Relaxed structures from a DFT study of Mo on In's site in In3AlAs4 (P-43m)

They can include metastable forms and reference structures, such as a clean host or a free molecule. Learned potentials proposed many of the starting structures, and made any amorphous part.

A periodic cell (Al6As24In17Mo, charge +3), relaxed in r2SCAN+rVV10:
48
Lattice="-5.9727 -5.9727 5.9727 -5.9727 5.9727 5.9727 -5.9727 0 -11.9455" pbc="T T T"
As -7.276 1.558 -7.514
In -8.931 -2.927 -6.006
Al -11.897 0.011 -5.996
Al -5.903 0.003 -5.963
In -8.984 3.048 -5.94
As -7.366 -1.419 -4.569
As -10.497 1.412 -4.548
As -4.549 1.463 -4.533
As -13.367 4.529 -4.545
As -10.648 -4.408 -4.427
As -13.251 -1.532 -4.433
Mo -11.944 -2.971 -2.978
In -8.92 -0.008 -3.03
In -2.981 0.003 -2.986
In -11.938 2.981 -2.993
In -14.964 -0.003 -2.936
In -5.982 2.977 -2.942
As -10.638 -1.519 -1.525
As -4.531 -1.426 -1.438
As -13.383 1.427 -1.426
As -7.42 1.401 -1.416
As -10.52 4.533 -1.434
In -8.924 -3.033 0.006
Al -11.992 0.013 0.025
Al -5.966 -0.014 -0.01
Al -0.067 0.005 -0.011
In -8.949 2.981 0.006
As -7.406 -1.424 1.408
As -10.49 1.395 1.405
As -7.411 4.542 1.436
As -13.378 -1.419 1.458
As -4.573 1.442 1.453
In -5.954 -2.993 2.937
In -2.992 -0.01 2.921
In -8.957 -0.028 2.989
In -11.891 2.982 2.956
In -6.019 2.978 3.012
In -14.915 -0.003 3.054
As -7.388 -4.505 4.53
As -4.537 -1.42 4.521
As -13.335 1.45 4.523
As -10.51 -1.426 4.566
As -7.42 1.396 4.569
As -4.581 4.555 4.569
In -8.995 -3.037 5.961
Al -11.953 -0.014 5.981
In -8.972 2.979 5.961
As -10.494 1.397 7.389

A periodic cell (Al6As24In17Mo, charge +1, atomic moments summing to 1.7 μB), relaxed in r2SCAN+rVV10:
48
Lattice="-5.9727 -5.9727 5.9727 -5.9727 5.9727 5.9727 -5.9727 0 -11.9455" pbc="T T T"
As -7.325 1.51 -7.477
In -8.964 -2.963 -5.981
Al -11.912 -0.003 -5.97
Al -5.934 0.02 -5.983
In -8.953 3.011 -5.965
As -7.389 -1.415 -4.573
As -10.599 -4.454 -4.461
As -13.289 -1.506 -4.47
As -10.5 1.432 -4.547
As -4.541 1.445 -4.528
Mo -11.949 -2.977 -2.98
In -14.928 -0.015 -2.962
In -8.953 -0.016 -3.012
In -2.984 -0.006 -2.988
In -11.941 2.995 -2.987
In -5.98 2.986 -2.965
As -10.599 -1.503 -1.501
As -16.499 -1.409 -1.398
As -4.54 -1.434 -1.436
As -13.385 1.437 -1.425
As -7.417 1.406 -1.431
As -10.508 4.535 -1.421
In -8.956 -3.01 -0.01
Al -11.974 -0.002 -0.003
Al -5.971 -0.007 -0.005
Al -0.038 0.023 0.013
In -8.948 2.974 0.006
As -13.383 -1.412 1.45
As -7.411 -1.433 1.412
As -10.506 1.404 1.413
As -4.559 1.436 1.438
As -7.4 4.535 1.437
In -5.958 -2.989 2.961
In -14.945 0.016 3.014
In -8.956 -0.016 2.987
In -2.97 0.012 2.957
In -11.929 2.986 2.96
In -5.979 2.988 3.013
As -7.4 -4.527 4.527
As -4.532 -1.414 4.525
As -13.354 1.436 4.534
As -10.504 -1.431 4.561
As -7.402 1.403 4.559
In -8.958 -3.01 5.979
Al -11.946 -0.007 5.98
In -8.964 2.974 5.963
As -10.494 1.405 7.401
As -7.405 4.533 7.395

A periodic cell (Al6As24In17Mo, charge -1), relaxed in r2SCAN+rVV10:
48
Lattice="-5.9727 -5.9727 5.9727 -5.9727 5.9727 5.9727 -5.9727 0 -11.9455" pbc="T T T"
In -8.917 0.015 -8.922
As -7.301 1.511 -7.475
As -10.508 -1.42 -7.397
In -8.978 -3.005 -5.952
Al -5.968 0.013 -5.983
In -8.916 2.969 -5.977
Al -11.93 -5.956 -5.938
Al -11.936 -0.023 -5.933
As -7.399 -1.422 -4.554
As -10.495 1.431 -4.537
As -4.524 1.423 -4.53
As -13.37 4.535 -4.536
As -10.601 -4.451 -4.445
As -13.255 -1.537 -4.439
Mo -11.938 -2.998 -2.974
In -14.883 -0.042 -2.992
In -8.982 -0.042 -2.966
In -2.975 -0.012 -2.977
In -11.932 2.986 -2.976
In -5.965 2.978 -2.979
As -10.618 -1.533 -1.519
As -16.469 -1.418 -1.397
As -4.541 -1.445 -1.423
As -13.37 1.431 -1.416
As -7.401 1.409 -1.43
As -10.498 4.539 -1.415
In -8.984 -2.974 -0.028
Al -11.931 -0.021 -0.02
Al -5.964 -0.005 0.012
In -8.945 2.972 0.007
As -13.362 -1.418 1.444
As -7.403 -1.445 1.427
As -10.506 1.41 1.431
As -4.525 1.416 1.437
As -7.382 4.523 1.448
In -5.958 -2.995 2.995
In -14.953 0.021 2.967
In -8.95 -0.016 2.996
In -11.955 2.975 2.981
In -5.935 2.975 3.016
As -7.397 -4.551 4.548
As -10.501 -1.443 4.564
As -13.37 1.416 4.557
As -7.388 1.407 4.561
In -8.917 -2.974 6.01
Al -11.937 -0.004 5.986
In -8.951 2.971 5.982
As -10.494 1.409 7.42

A periodic cell (Al6As24In17Mo, charge -1, atomic moments summing to 1.5 μB), relaxed in r2SCAN+rVV10:
48
Lattice="-5.9727 -5.9727 5.9727 -5.9727 5.9727 5.9727 -5.9727 0 -11.9455" pbc="T T T"
As -7.386 -1.412 -10.528
In -8.895 0.045 -8.93
As -7.332 1.517 -7.383
In -8.968 -3.002 -6.019
Al -11.935 -0.016 -5.975
Al -5.989 0.014 -5.939
In -8.95 2.976 -5.929
As -10.592 -4.442 -4.546
As -13.204 -1.54 -4.483
As -7.44 -1.432 -4.549
As -10.527 1.416 -4.53
As -4.538 1.434 -4.52
Mo -11.954 -3.068 -2.982
In -5.999 -2.986 -2.997
In -14.853 -0.06 -3.034
In -2.984 -0.012 -2.987
In -11.941 2.992 -2.984
In -9.025 -0.06 -2.948
As -10.676 -1.538 -1.5
As -16.446 -1.422 -1.421
As -4.555 -1.433 -1.429
As -13.357 1.415 -1.442
As -7.418 1.416 -1.441
As -10.528 4.566 -1.415
In -9.006 -2.968 -0.032
Al -11.949 -0.02 -0.002
Al -5.973 0.016 0.005
In -8.956 2.993 -0.012
As -7.42 -1.425 1.41
As -10.514 1.432 1.422
As -4.52 1.432 1.429
As -7.387 4.536 1.43
As -13.384 -1.406 1.464
In -11.945 -2.976 3.006
In -5.967 -2.978 2.965
In -14.992 0.049 2.956
In -8.957 0.011 2.986
In -5.939 2.992 3
As -7.402 -4.539 4.52
As -4.53 -1.406 4.509
As -13.391 1.429 4.547
As -7.397 1.434 4.548
As -10.497 -1.422 4.563
Al -5.956 -5.954 5.949
In -8.909 -2.965 5.999
Al -11.944 0.016 5.972
In -8.96 2.993 5.98
As -10.493 1.416 7.412

A periodic cell (Al6As24In17Mo, charge -3), relaxed in r2SCAN+rVV10:
48
Lattice="-5.9727 -5.9727 5.9727 -5.9727 5.9727 5.9727 -5.9727 0 -11.9455" pbc="T T T"
In -8.9 0.042 -8.888
As -7.229 1.574 -7.557
In -8.967 -2.931 -5.976
Al -5.994 0.069 -6.001
In -8.908 2.886 -6.013
Al -11.974 -0.062 -5.882
As -10.445 -4.613 -4.647
As -7.418 -1.355 -4.549
As -10.512 1.404 -4.526
As -4.503 1.442 -4.548
As -13.148 -1.65 -4.359
Mo -11.757 -3.193 -3.13
In -14.844 -0.086 -3.057
In -6.002 -2.969 -3.029
In -2.981 -0.004 -2.985
In -11.95 2.958 -2.996
In -9.049 -0.07 -2.887
As -10.759 -1.605 -1.587
As -7.397 1.441 -1.452
As -16.451 -1.453 -1.432
As -4.564 -1.433 -1.429
As -13.393 1.433 -1.429
As -10.531 4.549 -1.424
In -9.031 -2.898 -0.081
Al -11.94 -0.032 -0.055
Al -5.988 0.023 0.003
In -8.952 2.997 -0.011
As -13.361 -1.446 1.406
As -7.44 -1.403 1.415
As -1.434 -1.429 1.424
As -10.521 1.429 1.411
As -4.522 1.402 1.422
As -7.382 4.536 1.428
In -11.917 -2.965 2.979
In -5.988 -2.968 2.975
In -14.924 -0.024 2.975
In -8.971 0.037 3.007
In -5.925 2.967 2.995
As -7.411 -4.535 4.542
As -4.57 -1.394 4.538
As -13.392 1.448 4.531
As -10.496 -1.411 4.587
As -7.384 1.413 4.572
Al -5.972 5.943 5.928
Al -11.95 0.043 5.97
In -8.968 2.981 5.98
In -8.892 -2.934 6.065
As -10.517 1.433 7.427

A periodic cell (Al6As24In17Mo, charge -3, atomic moments summing to 1.3 μB), relaxed in r2SCAN+rVV10:
48
Lattice="-5.9727 -5.9727 5.9727 -5.9727 5.9727 5.9727 -5.9727 0 -11.9455" pbc="T T T"
As -7.392 -1.416 -10.503
In -8.911 0.035 -8.892
As -10.496 -1.415 -7.376
As -7.293 1.471 -7.414
Al -11.937 0.016 -5.971
In -8.902 2.946 -5.981
Al -11.902 -5.943 -5.936
In -8.993 -3.058 -5.921
Al -5.985 -0.022 -5.944
As -4.517 1.425 -4.558
As -13.271 -1.473 -4.53
As -7.413 -1.456 -4.529
As -10.495 1.42 -4.539
As -10.675 -4.397 -4.413
Mo -12.103 -3.005 -3.02
In -14.867 -0.031 -3.029
In -2.991 -0.006 -2.988
In -11.93 2.971 -2.979
In -9.023 -0.096 -2.927
As -10.725 -1.619 -1.608
As -16.443 -1.408 -1.404
As -4.56 -1.434 -1.42
As -13.361 1.418 -1.42
As -7.395 1.417 -1.448
As -10.506 4.559 -1.431
In -9.006 -2.909 -0.082
Al -11.92 -0.067 -0.063
Al -5.971 0.024 0.021
In -8.951 2.983 -0.021
As -13.369 -1.414 1.429
As -7.407 -1.412 1.431
As -10.518 1.41 1.403
As -4.509 1.435 1.435
As -7.386 4.547 1.421
In -14.977 0.064 2.915
In -11.932 -2.983 2.965
In -5.969 -2.955 3.009
In -8.945 0.032 2.989
In -11.963 2.954 2.987
In -5.923 3.022 2.99
As -7.393 -4.569 4.54
As -10.502 -1.421 4.545
As -7.384 1.472 4.534
As -13.385 1.413 4.557
In -8.905 -2.961 5.985
Al -11.927 0.021 5.968
In -8.955 3.002 5.993
As -10.516 1.444 7.425

A periodic cell (Al6As24In17Mo, charge -3, atomic moments summing to 2.8 μB), relaxed in r2SCAN+rVV10:
48
Lattice="-5.9727 -5.9727 5.9727 -5.9727 5.9727 5.9727 -5.9727 0 -11.9455" pbc="T T T"
In -8.87 0.005 -8.883
As -7.223 1.452 -7.452
As -10.508 -1.428 -7.4
Al -11.933 0.014 -5.982
In -8.86 2.916 -6.037
Al -11.887 5.912 -6.016
In -9.033 -3.064 -5.93
Al -6.012 -0.054 -5.944
As -10.483 1.432 -4.566
As -4.532 1.395 -4.562
As -10.683 -4.516 -4.512
As -13.191 -1.486 -4.515
As -7.462 -1.463 -4.516
In -14.834 -0.039 -3.079
Mo -11.935 -2.99 -2.997
In -6.013 -2.991 -2.966
In -2.98 -0.01 -2.995
In -11.935 2.956 -2.995
In -9.03 -0.043 -2.922
As -16.405 -1.461 -1.478
As -10.678 -1.478 -1.48
As -4.554 -1.429 -1.425
As -13.378 1.427 -1.422
As -7.372 1.431 -1.444
As -10.519 4.533 -1.425
In -9.025 -2.94 -0.07
Al -11.931 0.014 -0.001
Al -5.96 0.02 0.022
In -8.944 2.981 -0.019
As -13.36 -1.433 1.414
As -7.414 -1.427 1.416
As -4.472 1.404 1.43
As -7.378 4.541 1.413
As -10.511 1.459 1.452
In -15.005 0.008 2.889
In -5.912 2.982 2.948
In -11.914 -2.978 2.961
In -5.981 -2.976 2.996
In -8.951 0.014 2.986
As -7.388 -4.586 4.54
As -13.425 1.404 4.524
As -7.381 1.46 4.51
As -10.493 -1.427 4.553
Al -11.948 0.024 5.941
In -8.865 -2.948 6.015
In -8.96 2.978 5.972
As -10.531 1.434 7.4
As -7.386 4.529 7.383

A periodic cell (Al6As24In17Mo, charge -2, atomic moments summing to 0.6 μB), relaxed in r2SCAN+rVV10:
48
Lattice="-5.9727 -5.9727 5.9727 -5.9727 5.9727 5.9727 -5.9727 0 -11.9455" pbc="T T T"
As -7.388 -1.424 -10.506
In -8.921 0.016 -8.908
As -10.514 -1.424 -7.391
As -7.341 1.501 -7.42
Al -11.915 -5.947 -5.951
In -8.964 -3.02 -5.975
Al -5.983 0.015 -5.961
In -8.933 2.966 -5.954
Al -11.943 -0.036 -5.921
As -10.576 -4.443 -4.48
As -7.415 -1.426 -4.548
As -10.504 1.417 -4.524
As -4.52 1.426 -4.53
As -13.202 -1.574 -4.421
Mo -11.956 -3.087 -2.968
In -5.99 -2.991 -2.994
In -14.855 -0.066 -3.026
In -2.976 -0.011 -2.976
In -11.93 2.975 -2.975
In -9.005 -0.066 -2.936
As -10.662 -1.581 -1.552
As -16.456 -1.414 -1.402
As -4.547 -1.437 -1.417
As -13.355 1.412 -1.431
As -7.397 1.422 -1.439
As -10.507 4.554 -1.416
In -8.998 -2.957 -0.049
Al -11.914 -0.042 -0.04
Al -5.968 0.015 0.016
In -8.947 2.982 -0.001
As -13.353 -1.419 1.437
As -7.412 -1.43 1.419
As -10.511 1.417 1.425
As -4.521 1.422 1.442
As -7.379 4.532 1.44
In -14.953 0.025 2.948
In -11.926 -2.98 2.996
In -5.968 -2.982 2.992
In -8.946 0.011 2.995
In -5.932 2.987 3.017
As -7.403 -4.546 4.548
As -10.489 -1.425 4.572
As -13.374 1.415 4.554
As -7.383 1.42 4.567
In -8.901 -2.951 6.03
Al -11.931 0.013 5.982
In -8.95 2.984 5.989
As -10.496 1.42 7.428

A periodic cell (Al6As24In17Mo, charge -2, atomic moments summing to 2.2 μB), relaxed in r2SCAN+rVV10:
48
Lattice="-5.9727 -5.9727 5.9727 -5.9727 5.9727 5.9727 -5.9727 0 -11.9455" pbc="T T T"
In -8.857 0.01 -8.905
As -7.253 1.445 -7.4
In -9.035 -3.034 -5.953
Al -11.926 0.016 -5.982
In -8.868 2.947 -5.981
Al -11.883 5.911 -6.025
Al -6.021 -0.052 -5.906
As -13.344 4.529 -4.559
As -10.664 -4.524 -4.535
As -13.141 -1.499 -4.484
As -7.477 -1.464 -4.49
As -10.493 1.44 -4.548
As -4.548 1.408 -4.525
In -14.809 -0.043 -3.058
Mo -11.919 -3.036 -2.966
In -2.98 -0.005 -2.98
In -11.935 2.969 -2.974
In -6.02 -2.996 -2.948
In -9.043 -0.031 -2.909
As -16.395 -1.463 -1.472
As -10.704 -1.464 -1.462
As -4.551 -1.434 -1.419
As -13.372 1.433 -1.404
As -7.39 1.422 -1.416
As -10.529 4.539 -1.394
In -9.045 -2.946 -0.042
Al -11.938 0.025 0.041
Al -5.955 0.011 0.027
In -8.948 2.985 0.007
As -7.42 -1.434 1.419
As -4.47 1.408 1.431
As -7.378 4.535 1.44
As -13.362 -1.416 1.472
As -10.508 1.46 1.475
In -15.018 0.021 2.945
In -11.923 -2.982 3.012
In -5.97 -2.989 2.981
In -8.948 0.009 3
In -5.908 2.971 2.967
As -7.379 -4.571 4.538
As -4.538 -1.417 4.522
As -7.385 1.454 4.528
As -10.479 -1.431 4.581
As -13.426 1.409 4.563
In -8.846 -2.95 6.031
Al -11.947 0.011 5.97
In -8.957 2.983 5.982
As -10.504 1.416 7.409

A periodic cell (Al6As24In17Mo, atomic moments summing to 0.9 μB), relaxed in r2SCAN+rVV10:
48
Lattice="-5.9727 -5.9727 5.9727 -5.9727 5.9727 5.9727 -5.9727 0 -11.9455" pbc="T T T"
In -8.935 0.009 -8.95
As -7.318 1.51 -7.487
In -8.977 -2.977 -5.962
Al -11.934 -0.01 -5.956
Al -5.956 0.022 -5.992
In -8.938 2.997 -5.982
Al -11.96 -5.948 -5.949
As -7.397 -1.409 -4.566
As -10.498 1.436 -4.551
As -10.605 -4.454 -4.451
As -13.286 -1.512 -4.459
As -4.537 1.439 -4.537
Mo -11.951 -2.981 -2.983
In -14.913 -0.02 -2.986
In -8.97 -0.022 -2.988
In -2.984 -0.001 -2.987
In -11.942 2.992 -2.986
As -10.605 -1.514 -1.516
As -16.489 -1.404 -1.403
As -4.545 -1.433 -1.437
As -13.387 1.438 -1.419
As -7.409 1.419 -1.437
As -10.506 4.538 -1.423
In -8.969 -3.001 -0.032
Al -11.951 -0.011 -0.016
Al -5.973 0.001 -0.006
In -8.949 2.979 0.004
As -13.37 -1.418 1.439
As -7.417 -1.433 1.405
As -10.509 1.413 1.418
As -4.548 1.422 1.442
As -7.394 4.537 1.439
In -11.942 -2.982 2.997
In -5.971 -2.983 2.972
In -14.954 0.015 2.977
In -8.956 -0.01 2.986
In -11.947 2.988 2.963
In -5.961 2.989 3.011
As -7.403 -4.533 4.536
As -4.545 -1.421 4.537
As -13.363 1.422 4.531
As -10.5 -1.431 4.565
As -7.399 1.412 4.553
In -8.946 -3 5.999
Al -11.943 0.001 5.98
In -8.963 2.978 5.966
As -10.503 1.42 7.408
As -7.408 4.536 7.397

A periodic cell (Al6As24In17Mo, atomic moments summing to 2.4 μB), relaxed in r2SCAN+rVV10:
48
Lattice="-5.9727 -5.9727 5.9727 -5.9727 5.9727 5.9727 -5.9727 0 -11.9455" pbc="T T T"
In -8.876 0.066 -8.965
As -7.324 1.533 -7.374
In -8.953 -2.985 -6.033
Al -11.917 -0.011 -5.999
Al -5.979 0.017 -5.931
In -8.965 2.987 -5.915
As -10.593 -4.448 -4.577
As -13.353 4.558 -4.562
As -13.238 -1.531 -4.537
As -7.429 -1.44 -4.548
As -10.525 1.408 -4.526
As -4.552 1.441 -4.503
Mo -11.934 -3.029 -2.984
In -5.983 -2.985 -2.986
In -14.862 -0.072 -3.011
In -9.021 -0.073 -2.963
In -2.985 -0.013 -2.988
In -11.943 2.996 -2.985
In -6.003 2.992 -2.957
As -10.651 -1.516 -1.426
As -16.458 -1.44 -1.429
As -4.543 -1.434 -1.425
As -13.362 1.411 -1.443
As -7.437 1.393 -1.435
As -10.535 4.562 -1.41
In -8.981 -2.986 0.016
Al -11.971 -0.004 0.036
Al -5.967 0.005 0.001
In -8.959 2.987 -0.011
As -7.401 -1.423 1.425
As -10.514 1.434 1.43
As -4.522 1.438 1.421
As -7.397 4.534 1.427
As -13.415 -1.395 1.484
In -5.936 -2.983 2.956
In -8.956 0.005 2.987
In -15.007 0.066 2.991
In -5.957 2.984 2.987
As -7.39 -4.534 4.501
As -4.501 -1.394 4.491
As -7.396 1.429 4.548
As -10.514 -1.42 4.551
As -13.391 1.441 4.551
In -8.935 -2.99 5.953
Al -11.951 0.006 5.974
In -8.955 2.986 5.979
As -10.476 1.393 7.407
Al -11.94 0.011 11.899

A periodic cell (Al6As24In17Mo, charge +2, atomic moments summing to 0.9 μB), relaxed in r2SCAN+rVV10:
48
Lattice="-5.9727 -5.9727 5.9727 -5.9727 5.9727 5.9727 -5.9727 0 -11.9455" pbc="T T T"
As -7.282 1.522 -7.491
In -8.941 -2.955 -5.984
Al -11.904 0.003 -5.98
Al -5.908 0.016 -5.98
In -8.973 3.021 -5.961
As -7.366 -1.418 -4.577
As -13.254 -1.515 -4.457
As -10.496 1.417 -4.543
As -4.54 1.461 -4.534
As -10.644 -4.441 -4.446
Mo -11.95 -2.974 -2.979
In -8.932 -0.024 -3.022
In -2.983 0.007 -2.986
In -11.941 2.99 -2.99
In -5.983 2.981 -2.958
In -14.954 -0.021 -2.948
As -10.633 -1.512 -1.512
As -4.534 -1.425 -1.435
As -13.386 1.425 -1.429
As -7.418 1.401 -1.427
As -10.506 4.535 -1.435
In -8.934 -3.018 -0.007
Al -11.982 0.004 0.008
Al -5.969 -0.009 -0.006
Al -0.064 0.021 0.009
In -8.944 2.978 0.004
As -13.38 -1.42 1.445
As -7.405 -1.429 1.412
As -10.501 1.401 1.406
As -4.571 1.44 1.448
As -7.406 4.544 1.435
In -2.987 0.007 2.948
In -5.953 -2.99 2.955
In -14.926 0.011 3.024
In -8.956 -0.018 2.987
In -11.905 2.988 2.959
In -6.003 2.988 3.011
As -7.4 -4.508 4.533
As -4.533 -1.423 4.534
As -13.341 1.443 4.523
As -10.51 -1.426 4.56
As -7.406 1.401 4.566
As -4.579 4.56 4.58
In -8.982 -3.017 5.976
Al -11.95 -0.009 5.979
In -8.97 2.976 5.964
As -10.494 1.4 7.398
As -7.408 4.533 7.404

A periodic cell (Al12As48In35Mo, charge +2, atomic moments summing to 1.1 μB), relaxed in r2SCAN+rVV10:
96
Lattice="5.9727 11.9455 5.9727 5.9727 5.9727 -11.9455 -5.9727 11.9455 -5.9727" pbc="T T T"
As 1.344 19.435 -16.423
In 0 14.927 -14.929
In 2.981 17.936 -14.911
As 1.435 16.482 -13.379
As 4.521 25.297 -13.363
Al 0.029 17.923 -11.951
Al -0.001 11.936 -11.937
In -2.98 14.933 -11.948
In 2.994 14.924 -11.945
Al 5.968 17.916 -11.938
In 2.987 20.892 -11.948
Al 5.972 23.882 -11.944
As 1.444 13.352 -10.514
As 7.395 13.386 -10.515
As -1.426 16.503 -10.531
As 4.534 16.489 -10.517
As 1.422 19.359 -10.509
As 4.524 22.469 -10.519
As 7.394 25.318 -10.52
As 4.643 10.417 -10.429
In 2.989 5.996 -8.985
Mo 5.976 8.945 -8.955
In -0.001 14.935 -8.955
In 5.968 14.945 -8.957
In 2.987 17.927 -8.958
In 8.945 17.927 -8.962
In 5.969 20.907 -8.956
In 2.976 23.905 -8.953
In 2.989 11.94 -8.93
As 4.632 7.49 -7.465
As 7.302 10.433 -7.487
As 1.408 10.519 -7.404
As -1.454 13.374 -7.395
As 4.544 13.381 -7.404
As 1.426 16.496 -7.406
As 7.402 16.493 -7.405
As 4.541 19.347 -7.399
As 1.431 22.467 -7.398
As 7.417 22.471 -7.398
As 4.552 25.313 -7.398
In 2.982 8.993 -5.977
Al 5.938 11.934 -5.979
Al -0.011 11.953 -5.968
In 2.982 14.94 -5.975
In 8.948 14.932 -5.975
In -2.987 14.963 -5.973
Al 0.004 17.925 -5.968
Al 5.969 17.913 -5.979
Al 11.913 17.922 -5.959
In 2.983 20.909 -5.968
In 8.954 20.884 -5.974
As 1.437 7.409 -4.561
As 1.423 13.381 -4.552
As 7.393 13.356 -4.568
As 7.384 19.351 -4.55
As -1.453 10.529 -4.539
As 4.538 10.517 -4.529
As -1.424 16.492 -4.54
As 4.537 16.496 -4.544
As 10.509 16.484 -4.536
As 1.423 19.356 -4.533
As 4.533 22.465 -4.536
In -2.981 5.984 -2.993
In 2.991 5.989 -2.986
In 0 8.969 -2.982
In 5.968 8.967 -2.968
In 2.979 11.969 -2.982
In 0.007 14.935 -2.986
In 5.98 14.941 -3.001
In 2.987 17.927 -2.985
In -0.02 20.903 -2.975
In 5.96 20.904 -2.988
In 2.967 23.892 -2.989
As 1.43 4.542 -1.448
As -1.414 7.376 -1.413
As 4.546 7.402 -1.421
As 1.43 10.526 -1.431
As -1.42 13.378 -1.427
As 4.559 13.383 -1.431
As 1.428 16.493 -1.432
As 7.427 16.507 -1.438
As 4.541 19.35 -1.422
As 1.413 22.474 -1.409
Al 0.032 5.957 0.011
In 2.984 8.967 0
Al 5.97 11.945 0.003
In 2.985 14.937 -0.007
Al 5.975 17.92 -0.007
In 2.979 20.904 -0.001
As 4.54 10.521 1.435
As 1.425 13.38 1.422
As 7.401 13.38 1.418
As 4.545 16.494 1.418
In 2.98 5.972 2.961
In 5.968 14.935 2.973
As 4.548 13.377 4.535

A periodic cell (Al12As48In35Mo, charge +1, atomic moments summing to 1.7 μB), relaxed in r2SCAN+rVV10:
96
Lattice="5.9727 11.9455 5.9727 5.9727 5.9727 -11.9455 -5.9727 11.9455 -5.9727" pbc="T T T"
As 1.341 19.433 -16.406
In 2.978 17.931 -14.907
As 4.552 13.356 -13.361
As 1.427 16.477 -13.375
As 4.523 25.304 -13.368
In -2.981 14.931 -11.95
Al 0.026 17.93 -11.957
Al -0.001 11.94 -11.94
In 2.997 14.93 -11.94
Al 5.975 17.922 -11.941
In 2.982 20.885 -11.949
Al 5.968 23.883 -11.947
As 1.439 13.363 -10.514
As 7.398 13.388 -10.515
As -1.419 16.503 -10.538
As 4.544 16.499 -10.516
As 1.423 19.353 -10.508
As 4.529 22.464 -10.523
As 7.395 25.313 -10.517
As 4.623 10.437 -10.433
Mo 5.97 8.965 -8.959
In 0.001 14.939 -8.955
In 5.972 14.948 -8.957
In 2.989 17.924 -8.954
In 8.952 17.923 -8.964
In 5.972 20.905 -8.957
In 2.979 23.891 -8.956
In 5.969 26.867 -8.96
In 2.989 11.944 -8.931
As 4.626 7.489 -7.485
As 7.318 10.433 -7.484
As 1.408 10.524 -7.399
As -1.453 13.38 -7.392
As 4.545 13.388 -7.4
As 1.425 16.5 -7.398
As 7.4 16.5 -7.4
As 4.541 19.356 -7.397
As 1.426 22.467 -7.396
As 7.416 22.467 -7.391
As 4.546 25.313 -7.4
In 2.989 8.991 -5.981
Al 5.946 11.935 -5.985
Al -0.013 11.956 -5.962
In 2.98 14.942 -5.969
In 8.945 14.93 -5.978
In -2.994 14.961 -5.963
Al 0.002 17.93 -5.967
Al 5.967 17.921 -5.976
Al 11.914 17.93 -5.96
In 2.98 20.91 -5.968
In 8.961 20.885 -5.968
As 1.441 7.407 -4.561
As 7.397 13.353 -4.564
As -1.452 10.527 -4.539
As 4.544 10.521 -4.536
As 1.426 13.378 -4.545
As -1.42 16.492 -4.54
As 4.544 16.497 -4.546
As 10.512 16.481 -4.543
As 1.424 19.359 -4.533
As 7.387 19.356 -4.541
As 4.535 22.47 -4.54
In -2.98 5.974 -2.992
In 2.998 5.983 -2.992
In 0.004 8.964 -2.982
In 5.972 8.965 -2.975
In 2.985 11.96 -2.982
In 0.011 14.938 -2.983
In 5.979 14.935 -3.003
In 2.984 17.923 -2.987
In 8.963 17.933 -3.012
In -0.018 20.908 -2.975
In 5.955 20.91 -2.986
In 2.969 23.893 -2.986
As 1.428 4.549 -1.441
As 4.543 7.406 -1.423
As 1.429 10.524 -1.426
As -1.42 13.381 -1.43
As 4.553 13.386 -1.432
As 1.431 16.496 -1.427
As 7.42 16.5 -1.439
As 4.538 19.351 -1.427
As 1.412 22.478 -1.407
Al 0.028 5.964 0.011
In 2.991 8.97 0.001
Al 5.972 11.95 -0.002
In 2.99 14.938 -0.005
Al 5.977 17.922 -0.013
In 2.975 20.903 0
As 4.545 10.527 1.432
As 1.429 13.384 1.426
As 7.4 13.38 1.423
As 4.551 16.498 1.418
In 2.977 5.969 2.964
In 5.971 14.937 2.973
As 4.545 13.381 4.534
